Relaxed structures from a DFT study of these cases:
- a 2-atom Cu cluster on bare hexagonal La2O3(0001)
- a single Cu adatom on bare hexagonal La2O3(0001)
- a 3-atom Cu cluster on bare hexagonal La2O3(0001)
- a 4-atom Cu cluster on bare hexagonal La2O3(0001)
- a 5-atom Cu cluster on bare hexagonal La2O3(0001)
- a 6-atom Cu cluster on bare hexagonal La2O3(0001)

They can include metastable forms and reference structures, such as a clean host or a free molecule. Learned potentials proposed many of the starting structures, and made any amorphous part.

A slab (Cu5La36O54, net moment 1 μB), relaxed in PBEsol with the first 45 atoms held:
95
Lattice="11.7859 0 0 -5.893 10.2069 0 0 0 28.8" pbc="T T F"
O 1.963 1.133 2
O 5.892 1.133 2
O 9.821 1.133 2
O -0.001 4.536 2
O 3.928 4.536 2
O 7.856 4.536 2
O -1.965 7.938 2
O 1.963 7.938 2
O 5.892 7.938 2
La -0.001 2.267 2.603
La 3.928 2.267 2.603
La 7.856 2.267 2.603
La -1.965 5.67 2.603
La 1.963 5.67 2.603
La 5.892 5.67 2.603
La -3.93 9.072 2.603
La -0.001 9.072 2.603
La 3.928 9.072 2.603
O 3.928 -0.001 4.106
O 7.856 -0.001 4.106
O 11.785 -0.001 4.106
O 1.963 3.401 4.106
O 5.892 3.401 4.106
O 9.821 3.401 4.106
O -0.001 6.804 4.106
O 3.928 6.804 4.106
O 7.856 6.804 4.106
La 1.963 1.133 5.585
La 5.892 1.133 5.585
La 9.821 1.133 5.585
La -0.001 4.536 5.585
La 3.928 4.536 5.585
La 7.856 4.536 5.585
La -1.965 7.938 5.585
La 1.963 7.938 5.585
La 5.892 7.938 5.585
O -0.001 2.267 6.241
O 3.928 2.267 6.241
O 7.856 2.267 6.241
O -1.965 5.67 6.241
O 1.963 5.67 6.241
O 5.892 5.67 6.241
O -3.93 9.072 6.241
O -0.001 9.072 6.241
O 3.928 9.072 6.241
O 7.809 4.563 7.945
O 5.909 1.093 8.024
O 3.962 4.576 7.955
O -1.922 7.943 8.024
O 1.954 7.944 7.973
O 5.874 7.888 7.956
O 1.942 1.146 8.095
O 9.829 1.135 8.075
O 0.002 4.528 8.075
La -0.022 2.279 8.664
La 3.964 2.318 8.652
La 7.838 2.321 8.656
La -2.021 5.659 8.656
La 2.002 5.682 8.668
La 5.898 5.666 8.667
La -3.956 9.015 8.652
La 3.936 9.032 8.668
La 0.03 9.054 8.652
O 5.862 3.353 10.079
O 9.489 3.593 10.054
O -3.902 6.855 10.079
O 3.889 0.022 10.216
O 2.343 3.565 10.165
O 0.127 6.747 10.231
O 3.751 6.906 10.237
O 5.941 9.796 10.165
O 2.076 10.124 10.231
O -0.051 2.296 11.119
La 1.965 1.132 11.435
La 9.72 1.143 11.534
La -0.06 4.618 11.534
La 5.914 1.086 11.628
La 7.858 4.535 11.631
La -1.913 7.943 11.628
La 3.905 4.495 11.723
La 5.916 7.978 11.723
La 2.016 7.908 11.768
O 5.875 5.68 12.086
O 7.833 2.259 12.184
O -1.97 5.694 12.184
O 0.04 9.048 12.204
O 4.059 2.204 12.417
O -3.809 8.99 12.417
O 1.923 5.635 12.575
O 3.938 9.125 12.574
Cu 10.96 0.004 13.798
Cu 1.547 4.115 13.798
Cu 2.829 2.13 13.924
Cu -4.36 10.092 13.925
Cu 0.508 1.974 14.201

A slab (Cu5La36O54, net moment 1 μB), relaxed in rev-vdW-DF2 with the first 45 atoms held:
95
Lattice="11.7859 0 0 -5.893 10.2069 0 0 0 28.8" pbc="T T F"
O 1.963 1.133 2
O 5.892 1.133 2
O 9.821 1.133 2
O -0.001 4.536 2
O 3.928 4.536 2
O 7.856 4.536 2
O -1.965 7.938 2
O 1.963 7.938 2
O 5.892 7.938 2
La -0.001 2.267 2.603
La 3.928 2.267 2.603
La 7.856 2.267 2.603
La -1.965 5.67 2.603
La 1.963 5.67 2.603
La 5.892 5.67 2.603
La -3.93 9.072 2.603
La -0.001 9.072 2.603
La 3.928 9.072 2.603
O 3.928 -0.001 4.106
O 7.856 -0.001 4.106
O 11.785 -0.001 4.106
O 1.963 3.401 4.106
O 5.892 3.401 4.106
O 9.821 3.401 4.106
O -0.001 6.804 4.106
O 3.928 6.804 4.106
O 7.856 6.804 4.106
La 1.963 1.133 5.585
La 5.892 1.133 5.585
La 9.821 1.133 5.585
La -0.001 4.536 5.585
La 3.928 4.536 5.585
La 7.856 4.536 5.585
La -1.965 7.938 5.585
La 1.963 7.938 5.585
La 5.892 7.938 5.585
O -0.001 2.267 6.241
O 3.928 2.267 6.241
O 7.856 2.267 6.241
O -1.965 5.67 6.241
O 1.963 5.67 6.241
O 5.892 5.67 6.241
O -3.93 9.072 6.241
O -0.001 9.072 6.241
O 3.928 9.072 6.241
O 3.961 4.572 7.987
O 7.811 4.562 7.974
O 1.955 7.943 8.012
O 5.878 7.891 7.987
O 1.943 1.145 8.132
O 5.905 1.1 8.055
O 9.829 1.135 8.11
O 0.001 4.527 8.11
O -1.93 7.943 8.054
La -0.02 2.278 8.72
La 3.961 2.316 8.695
La 7.838 2.319 8.698
La -2.019 5.66 8.698
La 2.002 5.68 8.709
La 5.897 5.667 8.707
La -3.955 9.019 8.695
La 3.938 9.034 8.709
La 0.023 9.058 8.697
O 9.492 3.591 10.13
O 5.867 3.365 10.166
O 2.326 3.57 10.226
O -3.911 6.843 10.167
O 5.928 9.808 10.226
O 3.9 0.015 10.277
O 0.104 6.759 10.293
O 3.788 6.885 10.298
O 2.054 10.137 10.293
O -0.042 2.291 11.213
La 1.973 1.128 11.539
La 9.729 1.137 11.63
La -0.051 4.613 11.63
La 5.915 1.09 11.738
La 7.857 4.535 11.742
La -1.916 7.939 11.739
La 3.911 4.505 11.808
La 5.91 7.967 11.808
La 2.007 7.913 11.856
O 7.842 2.255 12.324
O -1.962 5.688 12.324
O 5.877 5.678 12.262
O 0.035 9.051 12.351
O 4.028 2.206 12.501
O -3.826 9.016 12.501
O 1.926 5.645 12.656
O 3.93 9.117 12.656
Cu 1.541 4.139 13.982
Cu 5.042 10.203 13.982
Cu 2.847 2.132 14.1
Cu -4.353 10.075 14.101
Cu 0.497 1.98 14.407

A slab (Cu5La36O54, net moment 1 μB), relaxed in PBEsol with the first 45 atoms held:
95
Lattice="11.7859 0 0 -5.893 10.2069 0 0 0 28.8" pbc="T T F"
O 1.963 1.133 2
O 5.892 1.133 2
O 9.821 1.133 2
O -0.001 4.536 2
O 3.928 4.536 2
O 7.856 4.536 2
O -1.965 7.938 2
O 1.963 7.938 2
O 5.892 7.938 2
La -0.001 2.267 2.603
La 3.928 2.267 2.603
La 7.856 2.267 2.603
La -1.965 5.67 2.603
La 1.963 5.67 2.603
La 5.892 5.67 2.603
La -3.93 9.072 2.603
La -0.001 9.072 2.603
La 3.928 9.072 2.603
O 3.928 -0.001 4.106
O 7.856 -0.001 4.106
O 11.785 -0.001 4.106
O 1.963 3.401 4.106
O 5.892 3.401 4.106
O 9.821 3.401 4.106
O -0.001 6.804 4.106
O 3.928 6.804 4.106
O 7.856 6.804 4.106
La 1.963 1.133 5.585
La 5.892 1.133 5.585
La 9.821 1.133 5.585
La -0.001 4.536 5.585
La 3.928 4.536 5.585
La 7.856 4.536 5.585
La -1.965 7.938 5.585
La 1.963 7.938 5.585
La 5.892 7.938 5.585
O -0.001 2.267 6.241
O 3.928 2.267 6.241
O 7.856 2.267 6.241
O -1.965 5.67 6.241
O 1.963 5.67 6.241
O 5.892 5.67 6.241
O -3.93 9.072 6.241
O -0.001 9.072 6.241
O 3.928 9.072 6.241
O 1.965 1.133 8.009
O 5.894 1.139 7.993
O 9.819 1.124 8.002
O 0.004 4.542 8.003
O 3.925 4.535 7.993
O 7.85 4.541 7.984
O -1.968 7.932 7.993
O 1.974 7.933 7.993
O 5.89 7.94 7.993
La 7.86 2.28 8.648
La -1.975 5.66 8.649
La 1.967 5.668 8.64
La 5.894 5.669 8.642
La -0.004 9.073 8.64
La 3.931 9.069 8.64
La -0.01 2.272 8.653
La 3.933 2.267 8.651
La -3.927 9.068 8.651
O 9.794 3.411 10.024
O 1.982 3.404 10.112
O 5.884 3.416 10.097
O 0.015 6.846 10.124
O 3.938 6.795 10.116
O 7.835 6.81 10.096
O -5.881 10.189 10.111
O -1.906 10.166 10.123
O 1.933 10.177 10.124
La 5.936 1.137 11.581
La 9.804 1.117 11.569
La 1.887 1.176 11.593
La 7.842 4.542 11.577
La 0.008 4.559 11.57
La 3.927 4.579 11.581
La -1.948 7.903 11.581
La 1.991 7.921 11.576
La 5.856 7.917 11.58
O -0.057 2.3 12.062
O 7.875 2.28 12.104
O -1.966 5.648 12.094
O 3.928 9.066 12.147
O 3.939 2.316 12.185
O 1.969 5.674 12.153
O 5.885 5.673 12.161
O -3.967 9.038 12.192
O 0.077 9.027 12.32
Cu 3.899 1.518 13.91
Cu -3.292 9.477 13.914
Cu -0.814 9.544 13.933
Cu 1.781 1.244 14.977
Cu 3.784 0.088 15.694

A slab (Cu5La36O54, net moment 1 μB), relaxed in rev-vdW-DF2 with the first 45 atoms held:
95
Lattice="11.7859 0 0 -5.893 10.2069 0 0 0 28.8" pbc="T T F"
O 1.963 1.133 2
O 5.892 1.133 2
O 9.821 1.133 2
O -0.001 4.536 2
O 3.928 4.536 2
O 7.856 4.536 2
O -1.965 7.938 2
O 1.963 7.938 2
O 5.892 7.938 2
La -0.001 2.267 2.603
La 3.928 2.267 2.603
La 7.856 2.267 2.603
La -1.965 5.67 2.603
La 1.963 5.67 2.603
La 5.892 5.67 2.603
La -3.93 9.072 2.603
La -0.001 9.072 2.603
La 3.928 9.072 2.603
O 3.928 -0.001 4.106
O 7.856 -0.001 4.106
O 11.785 -0.001 4.106
O 1.963 3.401 4.106
O 5.892 3.401 4.106
O 9.821 3.401 4.106
O -0.001 6.804 4.106
O 3.928 6.804 4.106
O 7.856 6.804 4.106
La 1.963 1.133 5.585
La 5.892 1.133 5.585
La 9.821 1.133 5.585
La -0.001 4.536 5.585
La 3.928 4.536 5.585
La 7.856 4.536 5.585
La -1.965 7.938 5.585
La 1.963 7.938 5.585
La 5.892 7.938 5.585
O -0.001 2.267 6.241
O 3.928 2.267 6.241
O 7.856 2.267 6.241
O -1.965 5.67 6.241
O 1.963 5.67 6.241
O 5.892 5.67 6.241
O -3.93 9.072 6.241
O -0.001 9.072 6.241
O 3.928 9.072 6.241
O 1.965 1.134 8.045
O 5.893 1.139 8.029
O 9.819 1.125 8.037
O 0.004 4.541 8.037
O 3.926 4.535 8.028
O 7.85 4.541 8.018
O -1.968 7.932 8.029
O 1.973 7.933 8.028
O 5.89 7.94 8.028
La -0.01 2.272 8.7
La 3.933 2.268 8.698
La 7.86 2.28 8.693
La -1.974 5.66 8.694
La 1.967 5.668 8.685
La 5.894 5.669 8.687
La -3.928 9.067 8.699
La -0.003 9.072 8.688
La 3.931 9.07 8.685
O 9.793 3.412 10.114
O 1.976 3.406 10.194
O 5.89 3.417 10.18
O 0.013 6.838 10.204
O 3.938 6.795 10.201
O 7.838 6.804 10.179
O -1.909 10.169 10.205
O 1.939 10.183 10.205
O 5.9 10.193 10.193
La 5.931 1.135 11.698
La 9.804 1.118 11.695
La 1.892 1.173 11.712
La 7.843 4.542 11.703
La 0.006 4.559 11.695
La 3.927 4.577 11.699
La -1.948 7.907 11.699
La 1.991 7.922 11.693
La 5.858 7.918 11.698
O -0.053 2.298 12.212
O -1.966 5.654 12.25
O 3.938 2.312 12.311
O 7.87 2.277 12.258
O 1.97 5.674 12.304
O 5.885 5.674 12.31
O -3.965 9.041 12.318
O 3.928 9.065 12.299
O 0.075 9.028 12.441
Cu 3.901 1.544 14.093
Cu -3.314 9.462 14.097
Cu -0.799 9.535 14.118
Cu 1.736 1.27 15.144
Cu 3.775 0.093 15.893

A slab (Cu6La36O54), relaxed in r2SCAN+rVV10 with the first 45 atoms held:
96
Lattice="11.7859 0 0 -5.893 10.2069 0 0 0 28.8" pbc="T T F"
O 1.963 1.133 2
O 5.892 1.133 2
O 9.821 1.133 2
O -0.001 4.536 2
O 3.928 4.536 2
O 7.856 4.536 2
O -1.965 7.938 2
O 1.963 7.938 2
O 5.892 7.938 2
La -0.001 2.267 2.603
La 3.928 2.267 2.603
La 7.856 2.267 2.603
La -1.965 5.67 2.603
La 1.963 5.67 2.603
La 5.892 5.67 2.603
La -3.93 9.072 2.603
La -0.001 9.072 2.603
La 3.928 9.072 2.603
O 3.928 -0.001 4.106
O 7.856 -0.001 4.106
O 11.785 -0.001 4.106
O 1.963 3.401 4.106
O 5.892 3.401 4.106
O 9.821 3.401 4.106
O -0.001 6.804 4.106
O 3.928 6.804 4.106
O 7.856 6.804 4.106
La 1.963 1.133 5.585
La 5.892 1.133 5.585
La 9.821 1.133 5.585
La -0.001 4.536 5.585
La 3.928 4.536 5.585
La 7.856 4.536 5.585
La -1.965 7.938 5.585
La 1.963 7.938 5.585
La 5.892 7.938 5.585
O -0.001 2.267 6.241
O 3.928 2.267 6.241
O 7.856 2.267 6.241
O -1.965 5.67 6.241
O 1.963 5.67 6.241
O 5.892 5.67 6.241
O -3.93 9.072 6.241
O -0.001 9.072 6.241
O 3.928 9.072 6.241
O 9.773 1.131 7.978
O 5.915 1.175 7.977
O 3.9 4.534 8.037
O 7.882 4.495 7.977
O 0.011 4.561 8.037
O 1.979 7.915 8.038
O 1.984 1.113 8.099
O -1.993 7.931 8.098
O 5.899 7.966 8.099
La -0.038 2.258 8.689
La 3.969 2.267 8.686
La 7.856 2.268 8.682
La -1.986 5.635 8.686
La 5.919 5.642 8.69
La 1.963 5.669 8.687
La -3.93 9.072 8.734
La 0.009 9.109 8.69
La 3.908 9.108 8.685
O 4.228 0.155 10.157
O 11.5 0.18 10.156
O -1.878 3.325 10.187
O 5.915 3.514 10.186
O 7.842 6.466 10.157
O 1.854 10.169 10.187
O 1.854 3.357 10.257
O 4.023 6.729 10.258
O 0.015 6.921 10.257
O -3.929 9.072 11.299
La 2.076 1.182 11.604
La -1.977 7.816 11.605
La 5.795 8.009 11.604
La 5.893 1.139 11.709
La 9.816 1.13 11.709
La 0.04 4.479 11.737
La 7.862 4.532 11.71
La 3.956 4.6 11.739
La 1.895 7.93 11.737
O 3.958 2.345 12.226
O 7.857 2.267 12.243
O -1.912 5.605 12.226
O 3.846 9.058 12.226
O 1.963 5.67 12.303
O -0.004 2.269 12.601
O 5.893 5.665 12.602
O 0.002 9.073 12.6
Cu 0.451 1.044 13.992
Cu 6.727 6.673 13.992
Cu -1.286 9.293 13.992
Cu 2.556 0.074 14.588
Cu -3.179 7.955 14.588
Cu 6.513 8.981 14.588

A slab (Cu6La36O54), relaxed in r2SCAN+rVV10 with the first 45 atoms held:
96
Lattice="11.7859 0 0 -5.893 10.2069 0 0 0 28.8" pbc="T T F"
O 1.963 1.133 2
O 5.892 1.133 2
O 9.821 1.133 2
O -0.001 4.536 2
O 3.928 4.536 2
O 7.856 4.536 2
O -1.965 7.938 2
O 1.963 7.938 2
O 5.892 7.938 2
La -0.001 2.267 2.603
La 3.928 2.267 2.603
La 7.856 2.267 2.603
La -1.965 5.67 2.603
La 1.963 5.67 2.603
La 5.892 5.67 2.603
La -3.93 9.072 2.603
La -0.001 9.072 2.603
La 3.928 9.072 2.603
O 3.928 -0.001 4.106
O 7.856 -0.001 4.106
O 11.785 -0.001 4.106
O 1.963 3.401 4.106
O 5.892 3.401 4.106
O 9.821 3.401 4.106
O -0.001 6.804 4.106
O 3.928 6.804 4.106
O 7.856 6.804 4.106
La 1.963 1.133 5.585
La 5.892 1.133 5.585
La 9.821 1.133 5.585
La -0.001 4.536 5.585
La 3.928 4.536 5.585
La 7.856 4.536 5.585
La -1.965 7.938 5.585
La 1.963 7.938 5.585
La 5.892 7.938 5.585
O -0.001 2.267 6.241
O 3.928 2.267 6.241
O 7.856 2.267 6.241
O -1.965 5.67 6.241
O 1.963 5.67 6.241
O 5.892 5.67 6.241
O -3.93 9.072 6.241
O -0.001 9.072 6.241
O 3.928 9.072 6.241
O 5.892 1.107 8.002
O 3.985 4.567 7.996
O 7.807 4.57 7.984
O 1.953 7.948 8.005
O 5.869 7.884 7.971
O 1.96 1.147 8.149
O 9.831 1.123 8.126
O -0.007 4.541 8.123
O -1.936 7.938 8.054
La -0.009 2.287 8.676
La 3.985 2.31 8.694
La 7.815 2.305 8.678
La -2.032 5.67 8.711
La 2.011 5.686 8.723
La 5.904 5.685 8.725
La -3.961 9.002 8.686
La 3.935 9.008 8.683
La 0.02 9.076 8.703
O -3.942 6.874 10.104
O 5.951 3.227 10.25
O 9.46 3.542 10.153
O 2.389 3.6 10.236
O 5.889 9.79 10.204
O 3.948 0.019 10.259
O 7.844 0.025 10.265
O 0.134 6.815 10.294
O 3.764 6.895 10.267
O 0.026 2.291 11.102
La 2.021 1.115 11.446
La 9.792 1.101 11.413
La -0.092 4.57 11.64
La -1.911 7.99 11.722
La 5.973 1.139 11.838
La 7.87 4.506 11.762
La 1.967 7.905 11.843
La 5.896 7.98 11.811
La 3.867 4.494 11.864
O -1.991 5.74 12.211
O 5.864 5.664 12.189
O 0.032 9.085 12.374
O -3.842 9.055 12.467
O 3.994 2.188 12.57
O 7.976 2.269 12.578
O 3.914 9.13 12.574
O 1.892 5.669 12.671
Cu 9.684 2.43 13.841
Cu 10.731 0.152 13.884
Cu 1.331 0.009 13.955
Cu 2.584 2.182 13.975
Cu 1.396 4.22 13.972
Cu 0.228 2.129 14.263

A slab (Cu6La36O54), relaxed in r2SCAN+rVV10 with the first 45 atoms held:
96
Lattice="11.7859 0 0 -5.893 10.2069 0 0 0 28.8" pbc="T T F"
O 1.963 1.133 2
O 5.892 1.133 2
O 9.821 1.133 2
O -0.001 4.536 2
O 3.928 4.536 2
O 7.856 4.536 2
O -1.965 7.938 2
O 1.963 7.938 2
O 5.892 7.938 2
La -0.001 2.267 2.603
La 3.928 2.267 2.603
La 7.856 2.267 2.603
La -1.965 5.67 2.603
La 1.963 5.67 2.603
La 5.892 5.67 2.603
La -3.93 9.072 2.603
La -0.001 9.072 2.603
La 3.928 9.072 2.603
O 3.928 -0.001 4.106
O 7.856 -0.001 4.106
O 11.785 -0.001 4.106
O 1.963 3.401 4.106
O 5.892 3.401 4.106
O 9.821 3.401 4.106
O -0.001 6.804 4.106
O 3.928 6.804 4.106
O 7.856 6.804 4.106
La 1.963 1.133 5.585
La 5.892 1.133 5.585
La 9.821 1.133 5.585
La -0.001 4.536 5.585
La 3.928 4.536 5.585
La 7.856 4.536 5.585
La -1.965 7.938 5.585
La 1.963 7.938 5.585
La 5.892 7.938 5.585
O -0.001 2.267 6.241
O 3.928 2.267 6.241
O 7.856 2.267 6.241
O -1.965 5.67 6.241
O 1.963 5.67 6.241
O 5.892 5.67 6.241
O -3.93 9.072 6.241
O -0.001 9.072 6.241
O 3.928 9.072 6.241
O 1.934 1.169 7.989
O 9.86 1.151 7.967
O -0.033 4.495 7.981
O 3.954 4.521 8.003
O 7.856 4.55 8.02
O 5.893 7.917 8.05
O 5.878 1.114 8.078
O -1.937 7.936 8.089
O 1.947 7.964 8.167
La -0.005 2.267 8.709
La 3.889 2.264 8.693
La 7.89 2.263 8.686
La -1.956 5.641 8.706
La 1.94 5.596 8.657
La 5.893 5.648 8.679
La -3.932 9.115 8.697
La -0.038 9.101 8.736
La 3.97 9.141 8.665
O 3.696 0.151 10.105
O 8.126 0.17 10.146
O -5.865 10.197 10.124
O 5.961 3.379 10.239
O 9.704 3.354 10.2
O 1.962 3.531 10.175
O 0.07 6.484 10.192
O 3.91 6.664 10.22
O -3.912 6.801 10.24
La 2.041 7.876 11.329
O -0.024 9.09 11.486
La 5.814 1.264 11.634
La 1.957 1.103 11.72
La 9.793 1.146 11.733
La 7.846 4.492 11.738
La -2.053 7.855 11.736
La 5.962 7.872 11.652
La 0.021 4.579 11.78
La 3.911 4.59 11.763
O -0.002 2.276 12.214
O 4.007 8.979 12.237
O 3.875 2.331 12.254
O -2.001 5.622 12.306
O 5.907 5.651 12.323
O -3.948 9.037 12.31
O 7.806 2.266 12.553
O 1.989 5.749 12.578
Cu 0.214 8.965 13.423
Cu 2.992 9.158 13.852
Cu 1.484 7.039 14.038
Cu 7.569 0.972 14.083
Cu 5.329 0.412 14.848
Cu 1.291 9.151 15.36

A slab (Cu6La36O54), relaxed in r2SCAN+rVV10 with the first 45 atoms held:
96
Lattice="11.7859 0 0 -5.893 10.2069 0 0 0 28.8" pbc="T T F"
O 1.963 1.133 2
O 5.892 1.133 2
O 9.821 1.133 2
O -0.001 4.536 2
O 3.928 4.536 2
O 7.856 4.536 2
O -1.965 7.938 2
O 1.963 7.938 2
O 5.892 7.938 2
La -0.001 2.267 2.603
La 3.928 2.267 2.603
La 7.856 2.267 2.603
La -1.965 5.67 2.603
La 1.963 5.67 2.603
La 5.892 5.67 2.603
La -3.93 9.072 2.603
La -0.001 9.072 2.603
La 3.928 9.072 2.603
O 3.928 -0.001 4.106
O 7.856 -0.001 4.106
O 11.785 -0.001 4.106
O 1.963 3.401 4.106
O 5.892 3.401 4.106
O 9.821 3.401 4.106
O -0.001 6.804 4.106
O 3.928 6.804 4.106
O 7.856 6.804 4.106
La 1.963 1.133 5.585
La 5.892 1.133 5.585
La 9.821 1.133 5.585
La -0.001 4.536 5.585
La 3.928 4.536 5.585
La 7.856 4.536 5.585
La -1.965 7.938 5.585
La 1.963 7.938 5.585
La 5.892 7.938 5.585
O -0.001 2.267 6.241
O 3.928 2.267 6.241
O 7.856 2.267 6.241
O -1.965 5.67 6.241
O 1.963 5.67 6.241
O 5.892 5.67 6.241
O -3.93 9.072 6.241
O -0.001 9.072 6.241
O 3.928 9.072 6.241
O 9.835 1.095 8.023
O -0.054 4.553 7.978
O 7.888 4.572 7.988
O -1.959 7.896 7.983
O 1.992 7.95 8.041
O 5.876 7.939 8.034
O 5.858 1.139 8.106
O 1.979 1.151 8.074
O 3.938 4.523 8.092
La -0.014 2.297 8.691
La 3.906 2.281 8.728
La 7.881 2.292 8.681
La -1.963 5.673 8.686
La 1.919 5.653 8.692
La 5.928 5.667 8.692
La -0.014 9.034 8.677
La -3.908 9.056 8.683
La 3.936 9.072 8.684
O 1.638 3.566 10.112
O 7.849 0.066 10.231
O 9.756 3.273 10.204
O 6.224 3.518 10.182
O 0.044 6.822 10.158
O -3.959 6.906 10.211
O -1.954 9.889 10.179
O 3.933 6.741 10.253
O -5.777 10.194 10.253
O 3.883 2.337 11.291
La 5.858 1.113 11.505
La 1.89 1.143 11.656
La 9.807 1.14 11.743
La 0.037 4.521 11.728
La 7.834 4.507 11.748
La 3.959 4.649 11.681
La -1.962 7.898 11.685
La 2.034 7.905 11.702
La 5.938 7.949 11.727
O -1.963 5.638 12.177
O 3.967 9.069 12.241
O -0.012 2.25 12.334
O 2.004 5.672 12.349
O 5.906 5.703 12.338
O 0.071 9.018 12.303
O 7.838 2.242 12.548
O -3.932 9.084 12.546
Cu -2.85 9.788 13.979
Cu 6.892 1.736 14.133
Cu -0.281 9.524 14.068
Cu 4.539 1.333 14.598
Cu 6.339 0.435 15.983
Cu -1.61 9.479 15.957

A slab (Cu6La36O54), relaxed in PBEsol with the first 45 atoms held:
96
Lattice="11.7859 0 0 -5.893 10.2069 0 0 0 28.8" pbc="T T F"
O 1.963 1.133 2
O 5.892 1.133 2
O 9.821 1.133 2
O -0.001 4.536 2
O 3.928 4.536 2
O 7.856 4.536 2
O -1.965 7.938 2
O 1.963 7.938 2
O 5.892 7.938 2
La -0.001 2.267 2.603
La 3.928 2.267 2.603
La 7.856 2.267 2.603
La -1.965 5.67 2.603
La 1.963 5.67 2.603
La 5.892 5.67 2.603
La -3.93 9.072 2.603
La -0.001 9.072 2.603
La 3.928 9.072 2.603
O 3.928 -0.001 4.106
O 7.856 -0.001 4.106
O 11.785 -0.001 4.106
O 1.963 3.401 4.106
O 5.892 3.401 4.106
O 9.821 3.401 4.106
O -0.001 6.804 4.106
O 3.928 6.804 4.106
O 7.856 6.804 4.106
La 1.963 1.133 5.585
La 5.892 1.133 5.585
La 9.821 1.133 5.585
La -0.001 4.536 5.585
La 3.928 4.536 5.585
La 7.856 4.536 5.585
La -1.965 7.938 5.585
La 1.963 7.938 5.585
La 5.892 7.938 5.585
O -0.001 2.267 6.241
O 3.928 2.267 6.241
O 7.856 2.267 6.241
O -1.965 5.67 6.241
O 1.963 5.67 6.241
O 5.892 5.67 6.241
O -3.93 9.072 6.241
O -0.001 9.072 6.241
O 3.928 9.072 6.241
O 9.766 1.128 7.952
O 5.915 1.183 7.952
O 3.893 4.534 8.013
O 7.888 4.491 7.952
O 0.015 4.567 8.013
O 1.983 7.909 8.013
O 1.988 1.111 8.064
O -1.997 7.928 8.064
O 5.899 7.97 8.064
La 7.856 2.267 8.647
La 1.963 5.67 8.649
La -0.038 2.255 8.659
La 3.968 2.264 8.652
La -1.988 5.636 8.652
La 5.921 5.644 8.659
La -3.93 9.072 8.692
La 0.007 9.111 8.659
La 3.91 9.108 8.652
O 4.238 0.165 10.103
O 11.487 0.185 10.103
O -1.848 3.312 10.13
O 5.911 3.548 10.129
O 7.845 6.452 10.103
O 1.827 10.149 10.13
O 1.826 3.327 10.213
O 4.059 6.723 10.213
O 0.004 6.96 10.213
O -3.929 9.072 11.226
La 2.087 1.185 11.547
La -1.982 7.804 11.547
La 5.785 8.019 11.548
La 5.892 1.132 11.633
La 9.821 1.134 11.633
La 7.855 4.537 11.633
La 0.043 4.462 11.659
La 3.969 4.61 11.658
La 1.878 7.936 11.659
O 7.856 2.268 12.114
O 3.966 2.352 12.127
O -1.911 5.595 12.127
O 3.836 9.063 12.128
O 1.963 5.67 12.176
O -0.012 2.273 12.546
O 5.892 5.658 12.543
O 0.01 9.079 12.545
Cu 0.43 1.022 13.898
Cu 6.752 6.664 13.899
Cu -1.294 9.319 13.898
Cu 2.544 0.078 14.498
Cu -3.168 7.96 14.499
Cu 6.514 8.967 14.5

A slab (Cu6La36O54), relaxed in rev-vdW-DF2 with the first 45 atoms held:
96
Lattice="11.7859 0 0 -5.893 10.2069 0 0 0 28.8" pbc="T T F"
O 1.963 1.133 2
O 5.892 1.133 2
O 9.821 1.133 2
O -0.001 4.536 2
O 3.928 4.536 2
O 7.856 4.536 2
O -1.965 7.938 2
O 1.963 7.938 2
O 5.892 7.938 2
La -0.001 2.267 2.603
La 3.928 2.267 2.603
La 7.856 2.267 2.603
La -1.965 5.67 2.603
La 1.963 5.67 2.603
La 5.892 5.67 2.603
La -3.93 9.072 2.603
La -0.001 9.072 2.603
La 3.928 9.072 2.603
O 3.928 -0.001 4.106
O 7.856 -0.001 4.106
O 11.785 -0.001 4.106
O 1.963 3.401 4.106
O 5.892 3.401 4.106
O 9.821 3.401 4.106
O -0.001 6.804 4.106
O 3.928 6.804 4.106
O 7.856 6.804 4.106
La 1.963 1.133 5.585
La 5.892 1.133 5.585
La 9.821 1.133 5.585
La -0.001 4.536 5.585
La 3.928 4.536 5.585
La 7.856 4.536 5.585
La -1.965 7.938 5.585
La 1.963 7.938 5.585
La 5.892 7.938 5.585
O -0.001 2.267 6.241
O 3.928 2.267 6.241
O 7.856 2.267 6.241
O -1.965 5.67 6.241
O 1.963 5.67 6.241
O 5.892 5.67 6.241
O -3.93 9.072 6.241
O -0.001 9.072 6.241
O 3.928 9.072 6.241
O 9.775 1.133 7.982
O 5.914 1.173 7.982
O 3.901 4.534 8.042
O 7.88 4.496 7.981
O 0.011 4.56 8.043
O 1.978 7.915 8.043
O 1.981 1.111 8.102
O -1.993 7.934 8.102
O 5.902 7.964 8.102
La -0.038 2.257 8.702
La 3.967 2.265 8.694
La 7.856 2.267 8.688
La -1.987 5.637 8.694
La 5.919 5.643 8.702
La 1.963 5.67 8.694
La 0.009 9.109 8.702
La 3.911 9.108 8.694
La -3.93 9.072 8.751
O 4.225 0.161 10.171
O 11.496 0.175 10.171
O -1.883 3.329 10.198
O 5.915 3.509 10.197
O 7.848 6.465 10.171
O 1.859 10.172 10.198
O 1.859 3.357 10.274
O 4.019 6.735 10.274
O 0.012 6.917 10.274
O -3.93 9.072 11.347
La 2.071 1.187 11.646
La -1.972 7.819 11.647
La 5.793 8.004 11.646
La 5.894 1.141 11.73
La 9.813 1.131 11.73
La 7.862 4.53 11.73
La 0.04 4.483 11.759
La 3.953 4.598 11.76
La 1.897 7.928 11.759
O 3.959 2.345 12.268
O 7.856 2.267 12.286
O -1.914 5.604 12.268
O 1.963 5.67 12.349
O 3.845 9.06 12.267
O -0.006 2.273 12.611
O 5.89 5.661 12.612
O 0.007 9.074 12.611
Cu 0.434 1.063 14.056
Cu 6.717 6.648 14.056
Cu -1.261 9.297 14.057
Cu 2.566 0.095 14.669
Cu -3.166 7.934 14.669
Cu 6.489 8.979 14.669
